Relaxed structures from a DFT study of the reaction Ni(Me-amd)* → Ni* + Me-amd* on Al/Ni-terminated NiAl(110) precovered with 5.3 Al(CH3) per nm²

They can include metastable forms and reference structures, such as a clean host or a free molecule. Learned potentials proposed many of the starting structures, and made any amorphous part.

A slab (Al37C5H15Ni32), relaxed in rev-vdW-DF2 with the first 32 atoms held:
89
Lattice="9.9787 0 0 -3.3262 9.408 0 0 0 25" pbc="T T F"
Ni 0 0 6
Al 2.495 0 6
Ni 4.989 0 6
Al 7.484 0 6
Al -0.832 2.352 6
Ni 1.663 2.352 6
Al 4.158 2.352 6
Ni 6.652 2.352 6
Ni -1.663 4.704 6
Al 0.832 4.704 6
Ni 3.326 4.704 6
Al 5.821 4.704 6
Al -2.495 7.056 6
Ni 0 7.056 6
Al 2.495 7.056 6
Ni 4.989 7.056 6
Al 0.832 1.176 8.037
Ni 3.326 1.176 8.037
Al 5.821 1.176 8.037
Ni 8.316 1.176 8.037
Ni 0 3.528 8.037
Al 2.495 3.528 8.037
Ni 4.989 3.528 8.037
Al 7.484 3.528 8.037
Al -0.832 5.88 8.037
Ni 1.663 5.88 8.037
Al 4.158 5.88 8.037
Ni 6.653 5.88 8.037
Ni -1.663 8.232 8.037
Al 0.832 8.232 8.037
Ni 3.326 8.232 8.037
Al 5.821 8.232 8.037
Ni 4.99 7.046 10.045
Ni -0.006 7.052 10.048
Al 2.493 7.059 10.043
Al 7.476 7.064 10.019
Al 4.162 9.405 10.036
Ni 0.011 0.015 10.052
Al 2.519 0.017 10.073
Ni 4.988 0.019 10.085
Al -0.814 2.375 10.066
Ni 1.681 2.352 10.066
Al 4.17 2.351 10.124
Ni 6.652 2.35 10.064
Al 0.805 4.683 10.068
Ni 3.309 4.691 10.066
Al 5.791 4.684 10.072
Ni 8.299 4.71 10.063
Ni 8.331 1.152 11.999
Ni 1.629 5.872 12.002
Ni 6.608 5.944 11.985
Ni -1.691 8.216 11.982
Ni 3.356 8.245 11.964
Al 0.846 1.179 12.092
Al 2.505 3.509 12.09
Al 7.483 3.536 12.07
Al -0.907 5.923 12.143
Al 4.083 5.92 12.139
Al 0.889 8.164 12.132
Al 5.888 1.162 12.172
Ni -0.022 3.562 12.248
Al 5.821 8.255 12.196
Ni 3.374 1.069 12.256
Ni 5.018 3.591 12.261
Al 9.029 2.204 13.984
Al 0.96 4.84 13.998
Al 6.006 4.891 13.986
Al -0.97 9.195 13.983
Al 4.103 2.385 14.079
C 8.84 2.025 15.936
C 1.084 5.092 15.945
C 6.307 5.216 15.903
C -1.137 8.761 15.896
H 7.25 5.767 16.041
H -1.685 7.813 16.01
C 4.045 2.452 16.055
H 8.107 1.241 16.182
H 1.895 5.795 16.192
H 0.144 5.513 16.338
H 5.497 5.834 16.324
H -0.181 1.749 16.405
H 8.506 2.968 16.396
H 4.021 3.488 16.422
H -0.147 8.646 16.365
H 1.639 0.125 16.455
H 3.166 1.929 16.458
H 4.941 1.967 16.478
H 1.274 4.146 16.473
H 6.362 4.286 16.488
